Relaxed surfaces of NaSn2As2 (R-3m)

Miller indices refer to the conventional cell with roughly a = 4.0 Å, c = 27.4 Å. A slab's termination, or an adsorbate's site, needn't be the most stable one. Unless it was free, the lattice is the bulk crystal's, which may come from another functional.

A (11-26) slab (12 As, 6 Na and 12 Sn atoms), relaxed in r2SCAN+rVV10:
30
Lattice="6.9465 0 0 2.3155 9.9767 0 0 0 25.608" pbc="T T F"
As 6.201 3.134 7.434
Sn 6.772 0.628 8.232
Na 2.093 6.733 8.38
Sn 3.593 2.773 8.682
As 7.097 8.834 8.84
As 0.97 4.053 8.967
Sn 2.553 0.063 9.693
Na 5.815 5.993 9.948
Sn 6.882 2.264 10.718
As 3.556 7.882 10.739
As 4.509 3.43 11.117
Sn 8.14 9.099 11.37
Na 2.289 5.154 11.885
Sn 3.426 1.32 12.42
As 6.982 6.934 12.53
As 1.122 2.54 13.078
Sn 4.678 8.154 13.188
Na 5.815 4.32 13.723
Sn 6.91 0.375 14.238
As 3.595 6.044 14.492
As 4.548 1.592 14.869
Sn 8.169 7.21 14.89
Na 2.29 3.481 15.66
Sn 5.552 9.411 15.915
As 7.135 5.421 16.641
As 1.007 0.64 16.768
Sn 4.511 6.701 16.926
Na 6.011 2.741 17.228
Sn 8.279 8.846 17.376
As 1.903 6.34 18.174

A (01-15) slab (10 As, 5 Na and 10 Sn atoms), relaxed in r2SCAN+rVV10:
25
Lattice="4.0106 0 0 2.0053 10.8148 0 0 0 26.8766" pbc="T T F"
As 4.011 1.183 7.256
Na 2.005 3.467 7.486
As 4.011 5.804 7.662
Sn 2.005 7.572 7.832
Sn 4.011 10.442 7.83
Na 4.011 1.537 10.335
Sn 4.011 5.556 10.36
As 4.011 10.07 10.491
As 2.005 3.791 10.58
Sn 2.005 8.321 10.716
Sn 2.005 3.762 13.26
As 2.005 8.143 13.363
Na 4.011 10.475 13.438
As 4.011 1.992 13.514
Sn 4.011 6.373 13.616
Sn 4.011 1.814 16.161
As 4.011 6.344 16.296
As 2.005 0.066 16.385
Sn 2.005 4.579 16.516
Na 2.005 8.599 16.542
Sn 4.011 2.563 19.045
Sn 4.011 10.508 19.047
As 2.005 4.331 19.215
Na 4.011 6.668 19.39
As 2.005 8.952 19.621

A (0 1 -1 11) slab (12 As, 6 Na and 12 Sn atoms), relaxed in r2SCAN+rVV10:
30
Lattice="4.0106 0 0 2.0053 15.6728 0 0 0 27.6933" pbc="T T F"
As 2.005 5.358 7.419
Sn 4.011 3.902 8.022
Na 4.011 7.358 8.83
Sn 2.005 0.429 9.158
As 2.005 9.386 9.728
As 4.011 2.156 9.893
Sn 4.011 10.93 10.551
Na 2.005 4.334 10.901
Sn 2.005 13.447 11.417
As 4.011 15.215 11.737
As 4.011 6.462 11.759
Sn 2.005 8.224 12.22
Na 4.011 1.491 12.951
Sn 4.011 10.654 13.531
As 2.005 3.58 13.805
As 2.005 12.394 13.889
Sn 4.011 5.319 14.162
Na 4.011 14.483 14.742
Sn 2.005 7.749 15.474
As 4.011 9.512 15.935
As 4.011 0.759 15.957
Sn 2.005 2.527 16.277
Na 2.005 11.639 16.792
Sn 4.011 5.044 17.142
As 4.011 13.817 17.8
As 2.005 6.588 17.966
Sn 2.005 15.545 18.535
Na 4.011 8.616 18.863
Sn 4.011 12.072 19.672
As 2.005 10.615 20.274

A (0 2 -2 13) slab (16 As, 8 Na and 16 Sn atoms), relaxed in r2SCAN+rVV10:
40
Lattice="4.0106 0 0 2.0053 23.6711 0 0 0 24.958" pbc="T T F"
As 4.011 12.881 7.163
Sn 2.005 11.354 7.642
Na 2.005 15.113 7.687
As 4.011 17.296 8.137
Sn 2.005 19.014 8.568
As 2.005 23.376 8.565
Sn 4.011 21.753 8.947
Na 2.005 1.849 9.046
As 4.011 4.197 9.559
Sn 2.005 5.936 9.963
Sn 4.011 8.583 10.075
As 2.005 10.382 10.105
Na 4.011 12.744 10.329
As 2.005 14.967 10.798
Sn 4.011 16.765 10.814
Sn 2.005 19.334 11.56
As 4.011 21.102 11.581
Na 2.005 23.296 11.615
Sn 4.011 3.527 12.121
As 2.005 1.784 12.202
Sn 2.005 6.583 12.837
As 4.011 8.327 12.756
Na 2.005 10.485 13.343
As 4.011 12.68 13.377
Sn 2.005 14.447 13.398
Sn 4.011 17.017 14.144
As 2.005 18.814 14.16
Na 4.011 21.038 14.629
Sn 2.005 1.527 14.883
As 2.005 23.4 14.853
Sn 4.011 4.174 14.995
As 2.005 5.914 15.399
Na 4.011 8.262 15.912
Sn 4.011 12.028 16.011
As 2.005 10.405 16.393
Sn 2.005 14.768 16.39
As 4.011 16.485 16.821
Na 2.005 18.669 17.271
Sn 2.005 22.428 17.316
As 4.011 20.9 17.795

A (0 1 -1 14) slab (28 As, 14 Na and 28 Sn atoms), relaxed in r2SCAN+rVV10:
70
Lattice="8.0211 0 0 0 18.6055 0 0 0 26.9163" pbc="T T F"
As 6.016 4.775 7.619
As 2.005 4.789 7.651
Na 2.003 9.799 7.67
Sn 0.001 3.233 7.988
Sn 4.01 3.235 7.99
As 4.021 11.599 8.653
As 8.009 11.598 8.651
Sn 2.007 18.293 8.85
Sn 6.014 18.296 8.84
Na 4.043 6.488 9.313
Na 7.988 6.485 9.317
Sn 2.003 13.03 9.649
Sn 6.016 13.061 9.617
As 0.001 1.343 9.726
As 4.01 1.345 9.727
As 2.003 8.416 10.288
As 6.017 8.439 10.287
Sn 0.013 15.431 10.809
Sn 3.997 15.428 10.817
Na 2.004 3.417 10.934
Na 6.016 3.397 10.94
Sn 4.016 10.112 10.926
Sn 8.015 10.116 10.933
As 2.006 17.167 11.33
As 6.015 17.151 11.312
As 4.02 5.462 12.134
As 8.01 5.452 12.138
Sn 6.019 12.443 12.532
Sn 2.003 12.452 12.55
Na 4.013 0.368 12.702
Na 8.018 0.364 12.704
Sn 2 7.16 12.688
Sn 6.019 7.197 12.667
As 4.016 14.105 13.165
As 8.016 14.114 13.159
As 2 2.376 13.752
As 6.02 2.368 13.758
Sn 4.015 9.321 14.228
Sn 8.018 9.284 14.25
Na 2.003 16.114 14.215
Na 6.019 16.117 14.212
Sn 4.013 4.03 14.367
Sn 8.018 4.038 14.384
As 1.996 11.02 14.782
As 6.026 11.029 14.779
As 0.001 17.936 15.604
As 4.01 17.919 15.586
Sn 2 6.369 15.99
Sn 6.022 6.365 15.984
Na 0 13.084 15.977
Na 4.012 13.064 15.983
Sn 2.018 1.054 16.099
Sn 6.003 1.051 16.107
As -0.001 8.042 16.629
As 4.012 8.065 16.628
As 2.006 15.136 17.189
As 6.015 15.139 17.191
Sn 0 3.42 17.299
Sn 4.013 3.451 17.268
Na 1.973 9.993 17.603
Na 6.049 9.997 17.6
Sn 0.002 16.791 18.076
Sn 4.009 16.794 18.067
As 1.995 4.883 18.263
As 6.028 4.884 18.265
Sn 2.006 13.246 18.926
Sn 6.015 13.248 18.928
Na 4.013 6.682 19.246
As 0 11.706 19.297
As 4.011 11.693 19.265

A (1 1 -2 18) slab (18 As, 9 Na and 18 Sn atoms), relaxed in r2SCAN+rVV10:
45
Lattice="6.9465 0 0 2.3155 15.1066 0 0 0 25.2804" pbc="T T F"
As 8.401 9.567 7.448
Sn 6.217 7.902 7.468
Na 8.19 12.571 7.892
As 6.979 0.278 8.103
Sn 0.982 2.722 8.36
Sn 2.379 5.929 8.587
As 3.283 8.508 8.573
Na 4.64 11.025 9.194
As 5.811 13.712 9.341
Sn 4.794 0.971 9.451
As 6.979 6.687 9.734
Sn 5.822 4.282 9.901
Na 8.037 9.449 10.436
Sn 3.526 14.659 10.45
As 2.316 12.249 10.71
As 3.493 5.08 10.902
Sn 2.254 2.705 11.087
Na 4.637 7.822 11.426
Sn 6.885 13.063 11.716
As 5.774 10.62 11.968
As 6.907 3.532 12.225
Sn 5.833 1.066 12.295
Na 1.158 6.257 12.64
Sn 3.429 11.448 12.985
As 2.355 8.982 13.055
As 3.488 1.894 13.312
Sn 4.693 14.557 13.565
Na 4.625 4.692 13.854
Sn 7.008 9.809 14.194
As 5.769 7.434 14.378
As 6.946 0.264 14.57
Na 1.225 3.064 14.845
Sn 8.051 12.961 14.83
Sn 3.44 8.232 15.38
As 2.283 5.827 15.546
Sn 4.468 11.543 15.829
As 5.767 13.908 15.939
Na 4.622 1.488 16.086
As 5.979 4.006 16.708
Sn 6.883 6.585 16.693
Sn 8.28 9.792 16.92
As 2.283 12.235 17.177
Na 3.388 15.049 17.388
As 0.861 2.946 17.832
Sn 3.044 4.611 17.813

A (21-37) slab (18 As, 9 Na and 18 Sn atoms), relaxed in r2SCAN+rVV10 with the first 17 atoms held:
45
Lattice="10.6109 0 0 -5.3055 9.635 0 0 0 25.8278" pbc="T T F"
As 0 8.713 10.95
Na 9.853 1.252 11.144
As 3.79 3.426 11.338
Sn -2.274 4.988 11.737
Sn 2.274 7.568 11.795
As -3.79 9.13 12.194
Na 6.063 1.669 12.389
As 0 3.843 12.583
Sn 4.548 5.406 12.982
Sn -1.516 7.985 13.04
As 3.032 9.548 13.439
Na 2.274 2.087 13.633
As 6.821 4.261 13.827
Sn 0.758 5.823 14.227
Sn 5.305 8.403 14.285
As 4.548 0.33 14.684
Na 9.095 2.504 14.878
As 3.128 4.221 7.461
Na 0.25 0.243 7.684
Sn -1.245 4.252 7.838
Sn 2.018 6.522 8.32
As -3.061 7.95 8.264
As 1.19 2.988 8.496
Na 6.817 0.507 8.893
Sn 5.242 4.457 9.383
Sn -1.095 6.764 9.459
As 3.687 8.302 9.558
As 7.696 3.167 9.757
Na 2.977 0.805 9.877
Sn 6.044 7.256 10.311
Sn 1.56 4.618 10.591
As 3.05 4.679 15.114
Sn 1.471 8.76 15.433
Sn -3.006 6.068 15.79
As 0.647 0.553 16.267
Na 5.449 2.942 16.251
As -0.638 5.02 16.382
Sn 4.19 6.613 16.574
Sn -2.225 8.89 16.6
Na 1.472 3.213 17.223
As 7.027 0.726 17.547
Sn 0.996 6.796 17.621
As 6.105 5.388 17.804
Sn 4.191 9.125 18.175
As -0.156 9.053 18.547

A (2 1 -3 10) slab (18 As, 9 Na and 18 Sn atoms), relaxed in r2SCAN+rVV10 with the first 15 atoms held:
45
Lattice="10.2419 0 0 -1.5705 10.4941 0 0 0 24.5509" pbc="T T F"
Sn 6.727 1.773 10.962
As 1.26 10.151 11.017
Na 0 3.832 11.092
Sn 3.515 5.891 11.221
As 7.412 8.006 11.166
Sn 6.727 5.605 12.146
As 2.83 3.489 12.201
As 8.982 1.344 12.35
Na 0 7.664 12.275
Sn 3.515 9.722 12.405
Sn 6.727 9.437 13.33
As 2.83 7.321 13.385
Na 1.57 1.001 13.459
As 8.982 5.176 13.534
Sn 5.085 3.06 13.589
As 3.04 0.346 7.094
As 6.036 7.081 7.401
Sn 2.453 4.684 7.478
Sn 5.242 1.819 7.669
Na 8.968 2.689 7.71
As 1.655 2.087 8.274
As 7.381 0.478 8.698
Sn 5.167 5.024 8.702
Na 8.653 6.669 8.755
Sn 2.256 8.813 8.962
As 1.361 6.219 9.509
Sn 5.265 8.483 9.463
Na 10.232 0.023 9.883
As 7.399 4.165 9.925
Sn 3.585 2.028 10.137
Sn 8.227 2.806 14.414
As 4.414 0.669 14.626
Na 1.58 4.811 14.668
As -1.361 9.108 15.041
Sn 4.977 6.844 15.088
Sn 7.986 6.514 15.589
Na 1.589 8.659 15.796
Sn 5.075 10.303 15.849
As 4.431 4.355 15.853
As -0.084 2.746 16.277
Na 2.844 2.144 16.841
Sn 6.571 3.014 16.882
Sn 9.359 0.15 17.073
As 4.205 8.246 17.15
As 8.772 4.487 17.457

A (0001) slab (4 As, 2 Na and 4 Sn atoms), relaxed in r2SCAN+rVV10:
10
Lattice="4.0106 0 0 -2.0053 3.4732 0 0 0 30.6627" pbc="T T F"
Sn 0 0 7.516
As 2.005 1.158 8.857
Na 0 2.315 10.778
As 0 0 12.773
Sn 2.005 1.158 14.124
Sn 0 2.315 16.539
As 0 0 17.889
Na 2.005 1.158 19.884
As 0 2.315 21.806
Sn 0 0 23.147

A (0 1 -1 14) slab (14 As, 7 Na and 14 Sn atoms), relaxed in r2SCAN+rVV10:
35
Lattice="4.0106 0 0 0 18.6055 0 0 0 28.6216" pbc="T T F"
As 2.005 4.808 7.557
Sn 0 3.35 8.168
Sn 2.005 18.342 8.933
Na 0 6.685 9.229
As 0 1.41 9.802
As 2.005 8.574 10.365
Sn 0 15.47 10.648
Na 2.005 3.403 11.048
Sn 0 10.025 11.354
As 2.005 17.14 11.37
As 0 5.454 12.06
Sn 2.005 12.427 12.496
Na 0 0.303 12.721
Sn 2.005 7.152 12.714
As 0 14.122 13.012
As 2.005 2.353 13.789
Sn 0 4.045 14.324
Sn 0 9.411 14.298
Na 2.005 16.031 14.311
As 2.005 11.102 14.833
As 0 17.939 15.61
Sn 2.005 6.304 15.907
Na 0 13.152 15.9
Sn 2.005 1.029 16.126
As 0 8.002 16.562
Sn 0 3.431 17.267
As 2.005 14.921 17.251
Na 2.005 10.053 17.573
Sn 0 16.591 17.974
As 2.005 4.881 18.257
As 0 12.045 18.819
Na 0 6.771 19.393
Sn 2.005 13.719 19.688
Sn 0 10.105 20.454
As 2.005 8.647 21.064

A (2 1 -3 13) slab (40 As, 20 Na and 40 Sn atoms), relaxed in r2SCAN+rVV10:
100
Lattice="10.9991 0 0 4.3871 20.7635 0 0 0 25.9636" pbc="T T F"
As 9.816 4.894 7.472
As 12.031 15.295 7.496
As 7.069 10.104 7.637
Na 4.619 20.67 7.749
Sn 5.711 3.742 7.954
Sn 8.064 14.348 7.97
Sn 9.675 10.691 8.133
Sn 11.34 20.192 8.068
As 7.545 20.644 8.125
Na 3.455 13.76 8.43
Na 1.258 3.585 8.625
As 11.365 8.698 8.771
As 6.419 12.159 8.912
Sn 10.804 13.509 8.917
As 13.546 18.869 8.883
Sn 8.471 3.318 9.036
As 3.874 1.97 9.245
Sn 9.037 18.66 9.321
Sn 9.911 6.58 9.434
Sn 7.207 7.887 9.471
Sn 12.197 16.673 9.729
Na 2.799 7.156 9.772
Na 5.079 17.532 9.823
As 5.467 5.737 9.896
As 10.35 1.668 9.984
As 12.687 11.954 10.021
As 7.748 16.254 9.973
Sn 5.997 0.935 10.526
Na 4.413 10.705 10.711
Sn 8.286 11.356 10.672
Na 2.108 0.288 10.912
As 11.76 5.341 11.046
As 14.26 15.454 11.009
Sn 13.536 20.318 11.138
Sn 11.362 9.932 11.182
Sn 7.444 4.665 11.425
Sn 9.786 15.105 11.377
Na 3.572 3.863 11.676
As 6.962 9.299 11.709
Na 5.877 14.227 11.704
As 9.131 19.716 11.796
Sn 12.885 13.468 12.223
Sn 10.644 3.142 12.255
As 2.5 8.775 12.27
As 4.676 19.17 12.298
As 6.216 2.575 12.592
As 8.43 13.099 12.647
Sn 11.36 18.505 12.643
Sn 9.176 8.227 12.8
Na 7.317 17.758 12.898
Na 5.113 7.504 13.066
Sn 14.253 17.034 13.164
Sn 12.069 6.756 13.321
As 4 12.162 13.317
As 1.827 1.923 13.372
Sn 8.398 1.356 13.709
As 7.754 6.091 13.666
Sn 10.544 11.794 13.74
As 9.93 16.486 13.694
As 3.299 5.545 14.168
Na 4.471 0.634 14.287
Na 6.553 11.035 14.26
As 5.468 15.963 14.255
Sn 4.986 20.596 14.539
Sn 2.644 10.156 14.587
Sn 9.894 4.943 14.825
Sn 12.067 15.33 14.782
As 11.669 19.921 14.918
As 9.169 9.807 14.955
Na 5.935 4.21 15.052
Sn 4.144 13.905 15.291
Na 8.017 14.557 15.253
Sn 2.046 3.562 15.437
As 10.743 13.307 15.943
As 8.692 2.83 15.98
As 4.682 9.007 15.99
Na 7.351 7.729 16.14
As 6.963 19.525 16.067
Sn 11.232 8.588 16.234
Na 9.631 18.106 16.192
Sn 5.223 17.375 16.493
Sn 13.518 18.682 16.53
Sn 3.393 6.601 16.643
As 4.168 2.528 16.718
Sn 10.571 1.18 16.928
Sn 12.625 11.753 17.046
As 9.883 6.392 17.081
As 6.011 13.102 17.052
As 12.064 16.564 17.192
Na 6.785 0.913 17.339
Na 8.975 11.501 17.534
As 4.885 4.617 17.839
Sn 13.754 14.571 17.831
Sn 1.09 5.069 17.896
Sn 2.332 0.756 18.009
Sn 4.366 10.914 17.994
Na 7.811 4.591 18.214
As 5.361 15.157 18.327
As 11.398 9.966 18.468
As 13.613 20.368 18.492

A (1 1 -2 15) slab (16 As, 8 Na and 16 Sn atoms), relaxed in r2SCAN+rVV10:
40
Lattice="6.9465 0 0 -1.1577 13.5639 0 0 0 24.7176" pbc="T T F"
As 4.923 6.165 7.505
Sn 1.068 1.024 7.708
Sn 2.714 4.494 7.68
Na 4.742 9.268 7.739
As 5.852 12.141 7.704
As -0.169 5.245 8.723
Sn 3.644 12.925 8.96
As 2.367 10.542 9.091
Sn 5.887 2.727 9.167
Na 1.152 7.846 9.2
As 3.491 3.565 10.067
Sn 0.066 11.573 10.094
Sn 2.247 1.219 10.45
Na 4.575 6.399 10.494
As 5.792 9.199 10.585
Sn 3.414 10.093 11.515
As -0.025 2.159 11.555
Na 1.169 4.887 11.692
Sn 4.666 13.266 11.793
As 2.307 7.679 11.977
As 3.481 0.625 12.74
Sn -0.035 8.602 12.924
Na 4.62 3.417 13.025
As 5.814 6.145 13.162
Sn 1.217 11.775 13.203
As 5.786 12.669 14.133
Na 1.214 1.905 14.224
Sn 3.541 7.085 14.268
Sn 4.565 10.295 14.623
As 2.298 4.739 14.65
Na 4.637 0.458 15.518
Sn -0.099 5.577 15.55
As 2.264 11.326 15.627
Sn 0.987 8.943 15.757
As 5.957 3.06 15.995
Sn 3.075 3.811 17.037
Sn 4.72 7.28 17.009
As 5.725 9.727 17.013
Na -0.111 12.6 16.979
As 0.866 2.139 17.213
